Relaxed structures from a DFT study of Ga on Si's site at the 90° Shockley partial in Si (Fd-3m)

They can include metastable forms and reference structures, such as a clean host or a free molecule. Learned potentials proposed many of the starting structures, and made any amorphous part.

The defect in the dipole's cell (GaSi575, charge -1), relaxed in r2SCAN:
576
Lattice="18.8602 -18.9094 0.0129 21.0645 18.9094 -0.0214 0 0 15.3992" pbc="T T T"
Si 19.641 -16.148 0.018
Si 21.829 -15.347 0.019
Si 15.072 -12.996 0.013
Si 21.738 -12.99 0.013
Si 17.292 -12.201 0.017
Si 23.923 -12.16 0.012
Si 10.547 -9.868 0.015
Si 17.263 -9.836 0.012
Si 23.9 -9.818 0.008
Si 19.488 -9.051 0.011
Si 19.521 -6.69 0.011
Si 26.128 -6.698 0
Si 8.258 -5.883 0.01
Si 15.069 -5.896 0.005
Si 21.748 -5.9 0.008
Si 28.341 -5.93 0.023
Si 28.385 -3.586 0.029
Si 15.168 -3.53 0.004
Si 21.855 -3.541 0.008
Si 3.678 -2.756 0.02
Si 17.442 -2.756 0.005
Si 24.09 -2.75 -0.001
Si 17.738 -0.406 0.013
Si 1.081 0.398 0.03
Si 19.976 0.397 -0.005
Si 20.254 2.748 0.009
Si 34.032 2.71 0.018
Si 7.34 2.792 0.001
Si 13.743 2.894 0.016
Si 29.352 3.421 0.043
Si 22.501 3.542 0.009
Si 36.236 3.549 0.012
Si 15.953 3.604 0.007
Si 29.36 5.823 0.01
Si 16.016 5.94 0.009
Si 22.62 5.901 0.004
Si 31.607 6.638 -0.005
Si 18.227 6.709 0.003
Si 24.868 6.673 0.001
Si 24.894 9.043 0.004
Si 11.644 9.063 -0.01
Si 18.249 9.056 0.005
Si 13.85 9.826 0.025
Si 20.458 9.848 -0.002
Si 27.126 9.839 0.019
Si 20.422 12.204 -0.003
Si 27.099 12.211 0.006
Si 16.022 12.94 -0.01
Si 22.631 12.995 -0.005
Si 22.535 15.354 -0.007
Si 18.104 16.134 -0.009
Si 3.347 -0.396 0.081
Si 7.629 0.429 0.071
Si 13.827 12.158 0.057
Si 30.6 -2.861 0.162
Si 13.348 0.612 0.263
Si 31.14 -0.621 0.669
Si 11.134 0.617 1.254
Si 33.343 -0.608 1.667
Si 11.718 -3.425 1.806
Si 10.577 2.868 1.759
Si 16.333 -16.144 1.946
Si 18.531 -15.343 1.947
Si 18.424 -12.987 1.939
Si 25.025 -12.958 1.922
Si 13.896 -12.257 1.938
Si 20.631 -12.196 1.937
Si 13.892 -9.864 1.929
Si 20.599 -9.84 1.933
Si 27.188 -9.818 1.907
Si 16.132 -9.063 1.939
Si 29.406 -9.095 1.926
Si 9.43 -9.044 1.942
Si 22.807 -9.04 1.934
Si 29.402 -6.776 1.933
Si 16.167 -6.686 1.941
Si 22.836 -6.69 1.932
Si 9.434 -6.639 1.93
Si 18.414 -5.906 1.937
Si 25.051 -5.907 1.925
Si 11.686 -5.825 1.869
Si 25.143 -3.554 1.926
Si 18.52 -3.543 1.94
Si 33.75 -2.899 1.931
Si 20.771 -2.75 1.929
Si 14.056 -2.701 1.908
Si 21.049 -0.398 1.912
Si 27.615 -0.425 1.88
Si 23.321 0.391 1.861
Si 37.711 0.403 1.917
Si 23.624 2.741 1.916
Si 4.077 2.762 1.933
Si 16.964 2.755 1.938
Si 32.735 3.382 1.93
Si 19.189 3.546 1.935
Si 25.921 3.486 1.908
Si 6.228 3.609 1.905
Si 12.711 3.73 1.921
Si 32.719 5.798 1.918
Si 19.298 5.901 1.929
Si 25.992 5.865 1.918
Si 12.735 6.037 1.93
Si 14.95 6.738 1.934
Si 21.524 6.696 1.927
Si 8.343 6.769 1.862
Si 28.266 9.026 1.937
Si 14.955 9.065 1.945
Si 21.556 9.057 1.927
Si 17.154 9.847 1.93
Si 23.782 9.844 1.926
Si 17.118 12.189 1.928
Si 23.755 12.21 1.924
Si 19.309 12.988 1.923
Si 25.976 13.014 1.929
Si 19.211 15.339 1.916
Si 21.396 16.143 1.917
Si 21.082 18.503 1.928
Si 31.596 -6.015 2.023
Si 4.831 -3.531 1.951
Si 27.36 -2.782 1.956
Si 7.056 -2.705 1.957
Si 14.528 -0.373 2.009
Si 4.479 0.416 2.001
Si 16.746 0.401 1.961
Si 30.38 2.649 2.035
Si 28.255 6.624 1.953
Si 31.577 -3.692 2.093
Si 6.792 -0.338 2.107
Si 29.813 0.339 2.324
Si 11.232 -0.342 3.462
Si 34.253 0.336 3.682
Si 9.468 3.684 3.695
Si 26.091 -9.068 3.839
Si 12.774 -9.034 3.847
Si 26.095 -6.74 3.85
Si 12.791 -6.633 3.825
Si 24.078 -2.757 3.847
Si 10.657 -2.649 3.753
Si 24.298 -0.402 3.823
Si 36.566 -0.416 3.787
Si 1.104 0.406 3.847
Si 26.517 0.37 3.774
Si 33.987 2.704 3.829
Si 13.682 2.783 3.827
Si 22.527 3.538 3.843
Si 36.212 3.531 3.837
Si 22.632 5.903 3.847
Si 9.45 6.009 3.764
Si 24.88 6.68 3.843
Si 24.911 9.057 3.845
Si 20.413 12.194 3.849
Si 27.145 12.252 3.847
Si 22.62 12.985 3.847
Si 22.518 15.342 3.842
Si 18.108 16.146 3.84
Si 19.654 -16.144 3.87
Si 21.838 -15.34 3.87
Si 15.064 -13.012 3.858
Si 21.736 -12.99 3.862
Si 17.288 -12.214 3.861
Si 23.928 -12.192 3.857
Si 10.545 -9.874 3.863
Si 17.263 -9.848 3.859
Si 23.892 -9.849 3.855
Si 19.488 -9.06 3.858
Si 19.522 -6.7 3.856
Si 28.309 -6.039 3.854
Si 15.053 -5.87 3.864
Si 21.746 -5.903 3.855
Si 8.321 -5.805 3.864
Si 28.331 -3.731 3.863
Si 34.817 -3.613 3.883
Si 15.127 -3.493 3.869
Si 21.851 -3.548 3.851
Si 8.309 -3.389 3.854
Si 3.653 -2.762 3.865
Si 17.421 -2.743 3.866
Si 3.335 -0.403 3.871
Si 17.724 -0.393 3.921
Si 13.429 0.425 3.9
Si 19.996 0.396 3.871
Si 20.273 2.748 3.854
Si 26.987 2.7 3.875
Si 7.295 2.894 3.857
Si 15.898 3.554 3.857
Si 29.354 5.818 3.914
Si 15.993 5.906 3.859
Si 31.608 6.63 3.854
Si 18.209 6.688 3.852
Si 11.643 6.773 3.852
Si 18.238 9.038 3.851
Si 11.639 9.092 3.859
Si 13.858 9.813 3.878
Si 20.446 9.838 3.852
Si 27.152 9.858 3.854
Si 13.844 12.133 3.91
Si 16.021 12.955 3.863
Si 30.466 -2.871 4.026
Si 29.328 3.418 3.979
Si 7.703 0.604 4.123
Si 29.909 -0.619 4.532
Si 9.906 0.608 5.124
Si 27.694 -0.613 5.525
Si 10.444 2.852 5.628
Si 11.709 -3.435 5.738
Si 33.412 -0.43 5.717
Si 37.697 0.396 5.707
Si 8.357 6.749 5.714
Si 21.102 18.511 5.744
Si 16.307 -16.153 5.785
Si 18.513 -15.355 5.79
Si 18.414 -12.997 5.79
Si 25.024 -12.943 5.796
Si 13.938 -12.209 5.784
Si 20.622 -12.206 5.788
Si 20.588 -9.851 5.786
Si 13.914 -9.832 5.771
Si 27.195 -9.827 5.76
Si 9.429 -9.05 5.79
Si 22.796 -9.058 5.78
Si 29.4 -9.065 5.794
Si 16.149 -9.049 5.781
Si 16.18 -6.681 5.778
Si 22.818 -6.712 5.781
Si 29.398 -6.743 5.802
Si 9.432 -6.648 5.786
Si 31.604 -6.006 5.841
Si 18.425 -5.905 5.78
Si 25.029 -5.942 5.775
Si 11.679 -5.833 5.763
Si 25.091 -3.606 5.778
Si 4.816 -3.549 5.779
Si 18.533 -3.546 5.779
Si 27.301 -2.896 5.769
Si 20.784 -2.75 5.778
Si 33.703 -2.793 5.785
Si 7.026 -2.708 5.771
Si 14.016 -2.696 5.817
Si 21.066 -0.4 5.789
Si 4.318 0.41 5.823
Si 16.587 0.407 5.844
Si 23.305 0.403 5.772
Si 16.951 2.749 5.782
Si 4.081 2.774 5.784
Si 23.602 2.754 5.78
Si 19.185 3.539 5.773
Si 25.879 3.523 5.785
Si 32.86 3.503 5.787
Si 6.237 3.631 5.801
Si 12.657 3.584 5.754
Si 12.703 5.929 5.762
Si 19.296 5.898 5.776
Si 25.975 5.891 5.781
Si 32.782 5.878 5.777
Si 14.916 6.695 5.785
Si 21.525 6.687 5.773
Si 28.233 6.66 5.814
Si 14.938 9.034 5.801
Si 21.556 9.048 5.773
Si 28.257 9.047 5.788
Si 17.145 9.816 5.777
Si 23.782 9.832 5.772
Si 17.121 12.157 5.774
Si 23.75 12.198 5.768
Si 19.305 12.988 5.772
Si 25.97 12.997 5.768
Si 19.214 15.345 5.767
Si 21.402 16.147 5.768
Si 31.58 -3.685 5.895
Si 6.526 -0.373 5.883
Si 14.264 -0.334 5.946
Si 30.632 2.679 5.883
Si 31.227 0.37 6.179
Si 9.813 -0.373 7.309
Si 26.779 0.333 7.543
Si 10.407 -2.681 7.596
Si 24.455 -0.409 7.641
Si 34.515 0.373 7.604
Si 9.465 3.677 7.588
Si 9.442 5.999 7.641
Si 19.641 -16.148 7.719
Si 21.829 -15.347 7.719
Si 15.071 -12.995 7.716
Si 21.738 -12.989 7.714
Si 17.292 -12.201 7.716
Si 23.923 -12.16 7.712
Si 10.547 -9.869 7.718
Si 17.263 -9.836 7.712
Si 23.899 -9.819 7.708
Si 12.783 -9.054 7.698
Si 19.488 -9.051 7.711
Si 26.107 -9.037 7.685
Si 12.813 -6.668 7.675
Si 19.52 -6.69 7.711
Si 26.128 -6.698 7.7
Si 8.258 -5.883 7.709
Si 15.069 -5.897 7.705
Si 21.748 -5.9 7.708
Si 28.34 -5.93 7.722
Si 28.386 -3.586 7.731
Si 34.805 -3.632 7.686
Si 8.184 -3.51 7.698
Si 15.168 -3.53 7.703
Si 21.855 -3.541 7.708
Si 3.678 -2.756 7.72
Si 17.441 -2.756 7.703
Si 24.09 -2.751 7.7
Si 17.737 -0.407 7.711
Si 36.723 -0.41 7.664
Si 1.081 0.398 7.731
Si 19.975 0.397 7.692
Si 20.254 2.748 7.701
Si 27.028 2.695 7.675
Si 34.03 2.711 7.713
Si 7.34 2.792 7.702
Si 13.743 2.895 7.716
Si 29.347 3.42 7.745
Si 22.501 3.542 7.701
Si 36.234 3.549 7.699
Si 15.953 3.604 7.706
Si 29.359 5.822 7.728
Si 16.016 5.94 7.709
Si 22.62 5.901 7.703
Si 31.607 6.638 7.703
Si 11.647 6.741 7.683
Si 18.227 6.709 7.703
Si 24.867 6.673 7.711
Si 24.894 9.042 7.703
Si 11.644 9.063 7.691
Si 18.249 9.056 7.705
Si 13.85 9.826 7.726
Si 20.458 9.848 7.699
Si 27.127 9.836 7.711
Si 20.422 12.204 7.697
Si 27.1 12.209 7.698
Si 16.02 12.942 7.69
Si 22.631 12.995 7.695
Si 22.535 15.354 7.693
Si 18.103 16.135 7.69
Si 3.346 -0.396 7.781
Si 7.629 0.429 7.771
Si 13.826 12.159 7.759
Si 30.602 -2.861 7.853
Si 13.348 0.613 7.962
Si 31.128 -0.618 8.362
Si 11.135 0.617 8.954
Si 33.334 -0.603 9.363
Si 11.719 -3.424 9.505
Si 10.578 2.868 9.459
Si 16.323 -16.144 9.643
Si 18.524 -15.345 9.645
Si 18.422 -12.988 9.639
Si 25.025 -12.958 9.622
Si 13.89 -12.258 9.638
Si 20.629 -12.197 9.637
Si 13.892 -9.864 9.63
Si 20.598 -9.841 9.633
Si 27.188 -9.818 9.607
Si 16.131 -9.063 9.639
Si 29.406 -9.094 9.626
Si 9.43 -9.042 9.644
Si 22.806 -9.041 9.634
Si 29.401 -6.774 9.633
Si 16.167 -6.686 9.641
Si 22.836 -6.691 9.632
Si 9.435 -6.638 9.629
Si 18.413 -5.907 9.637
Si 25.051 -5.907 9.625
Si 11.686 -5.823 9.569
Si 25.144 -3.556 9.627
Si 4.832 -3.534 9.649
Si 18.518 -3.543 9.639
Si 33.746 -2.893 9.63
Si 20.769 -2.751 9.629
Si 14.057 -2.7 9.607
Si 21.045 -0.399 9.61
Si 27.616 -0.422 9.592
Si 23.314 0.39 9.562
Si 37.706 0.403 9.616
Si 23.612 2.742 9.609
Si 4.076 2.762 9.634
Si 16.966 2.756 9.636
Si 32.731 3.373 9.616
Si 19.192 3.545 9.632
Si 25.901 3.477 9.624
Si 6.227 3.609 9.605
Si 12.712 3.731 9.621
Si 32.715 5.794 9.626
Si 19.299 5.901 9.628
Si 25.997 5.859 9.623
Si 12.736 6.038 9.63
Si 14.951 6.739 9.634
Si 21.524 6.695 9.628
Si 8.342 6.769 9.562
Si 28.262 9.033 9.629
Si 14.955 9.066 9.646
Si 21.557 9.056 9.626
Si 17.154 9.848 9.629
Si 23.783 9.844 9.626
Si 17.117 12.191 9.628
Si 23.755 12.21 9.623
Si 19.309 12.989 9.623
Si 25.978 13.01 9.626
Si 19.209 15.339 9.616
Si 21.395 16.144 9.616
Si 21.078 18.503 9.627
Si 31.593 -6.008 9.722
Si 27.36 -2.779 9.657
Si 7.056 -2.706 9.656
Si 14.529 -0.372 9.708
Si 4.478 0.415 9.701
Si 16.747 0.401 9.66
Si 30.403 2.649 9.713
Si 28.257 6.64 9.67
Si 31.572 -3.684 9.793
Si 6.791 -0.339 9.806
Si 29.816 0.355 10.015
Si 11.233 -0.341 11.162
Si 34.245 0.338 11.383
Si 9.468 3.685 11.394
Si 26.09 -9.067 11.539
Si 12.778 -9.024 11.546
Si 26.095 -6.74 11.549
Si 12.796 -6.627 11.524
Si 24.068 -2.766 11.547
Si 10.658 -2.648 11.453
Si 24.285 -0.418 11.521
Si 36.559 -0.415 11.486
Si 1.101 0.405 11.546
Si 26.486 0.369 11.472
Si 33.976 2.706 11.53
Si 13.685 2.783 11.527
Si 22.523 3.537 11.544
Si 36.202 3.528 11.536
Si 22.633 5.902 11.547
Si 9.451 6.009 11.463
Si 24.881 6.678 11.543
Si 24.913 9.056 11.545
Si 20.413 12.194 11.548
Si 27.145 12.251 11.546
Si 22.62 12.985 11.546
Si 22.517 15.342 11.541
Si 18.106 16.147 11.539
Si 19.648 -16.145 11.569
Si 21.833 -15.341 11.57
Si 15.06 -13.013 11.558
Si 21.734 -12.991 11.562
Si 17.284 -12.216 11.561
Si 23.926 -12.193 11.557
Si 10.556 -9.867 11.562
Si 17.261 -9.85 11.558
Si 23.891 -9.849 11.555
Si 19.485 -9.062 11.558
Si 19.519 -6.703 11.556
Si 28.309 -6.035 11.554
Si 15.056 -5.866 11.563
Si 21.743 -5.908 11.555
Si 8.322 -5.804 11.564
Si 28.333 -3.728 11.563
Si 21.845 -3.555 11.551
Si 34.815 -3.611 11.58
Si 15.129 -3.49 11.569
Si 8.309 -3.389 11.554
Si 3.653 -2.765 11.564
Si 17.422 -2.741 11.566
Si 3.333 -0.405 11.57
Si 17.724 -0.392 11.621
Si 13.43 0.426 11.6
Si 19.995 0.397 11.571
Si 20.272 2.748 11.554
Si 26.964 2.678 11.572
Si 7.295 2.894 11.556
Si 15.901 3.554 11.556
Si 29.355 5.839 11.616
Si 15.994 5.906 11.559
Si 31.596 6.645 11.554
Si 18.21 6.687 11.552
Si 11.643 6.774 11.551
Si 18.239 9.038 11.55
Si 11.639 9.094 11.558
Si 13.857 9.817 11.578
Si 20.447 9.837 11.551
Si 27.152 9.86 11.554
Si 13.841 12.14 11.61
Si 16.019 12.957 11.562
Si 30.463 -2.856 11.726
Ga 29.319 3.413 11.695
Si 7.703 0.603 11.823
Si 29.913 -0.6 12.232
Si 9.907 0.608 12.823
Si 27.691 -0.607 13.21
Si 10.445 2.852 13.327
Si 11.71 -3.434 13.438
Si 33.413 -0.435 13.42
Si 37.693 0.395 13.405
Si 8.357 6.75 13.413
Si 21.099 18.511 13.443
Si 16.299 -16.154 13.486
Si 18.506 -15.357 13.492
Si 18.412 -12.997 13.489
Si 25.023 -12.943 13.495
Si 13.933 -12.21 13.483
Si 20.621 -12.207 13.488
Si 20.587 -9.852 13.486
Si 13.914 -9.832 13.469
Si 27.195 -9.827 13.459
Si 22.795 -9.059 13.479
Si 29.4 -9.063 13.493
Si 9.428 -9.047 13.487
Si 16.148 -9.048 13.481
Si 16.181 -6.681 13.477
Si 22.818 -6.713 13.481
Si 29.398 -6.741 13.501
Si 9.433 -6.647 13.486
Si 31.602 -5.998 13.543
Si 18.425 -5.905 13.48
Si 25.028 -5.941 13.475
Si 11.68 -5.831 13.463
Si 4.816 -3.551 13.48
Si 25.092 -3.606 13.476
Si 18.532 -3.546 13.479
Si 27.301 -2.889 13.467
Si 20.782 -2.751 13.478
Si 33.705 -2.795 13.487
Si 7.026 -2.708 13.47
Si 14.018 -2.694 13.517
Si 21.064 -0.401 13.49
Si 4.317 0.409 13.521
Si 16.589 0.407 13.544
Si 23.301 0.403 13.469
Si 16.954 2.749 13.484
Si 4.08 2.773 13.482
Si 23.592 2.755 13.487
Si 19.189 3.538 13.476
Si 25.862 3.515 13.468
Si 32.859 3.496 13.503
Si 6.236 3.631 13.5
Si 12.658 3.584 13.453
Si 12.704 5.929 13.461
Si 19.297 5.897 13.476
Si 25.982 5.886 13.475
Si 32.778 5.874 13.468
Si 14.916 6.695 13.484
Si 21.526 6.686 13.472
Si 28.234 6.681 13.499
Si 14.938 9.035 13.499
Si 21.557 9.047 13.473
Si 28.252 9.058 13.497
Si 17.146 9.816 13.476
Si 23.783 9.832 13.471
Si 17.12 12.158 13.472
Si 23.75 12.197 13.468
Si 19.305 12.987 13.471
Si 25.971 12.995 13.47
Si 19.214 15.345 13.466
Si 21.402 16.147 13.467
Si 31.577 -3.675 13.596
Si 6.526 -0.374 13.583
Si 14.266 -0.334 13.646
Si 30.653 2.659 13.601
Si 31.238 0.368 13.895
Si 9.813 -0.373 15.008
Si 26.78 0.336 15.232
Si 10.407 -2.681 15.296
Si 24.457 -0.407 15.336
Si 34.519 0.371 15.305
Si 9.464 3.677 15.286
Si 9.442 5.999 15.34
Si 12.783 -9.054 15.396
Si 26.107 -9.037 15.385
Si 12.813 -6.668 15.374
Si 34.808 -3.635 15.386
Si 8.184 -3.51 15.398
Si 36.726 -0.411 15.366
Si 27.032 2.698 15.354
Si 11.647 6.741 15.382
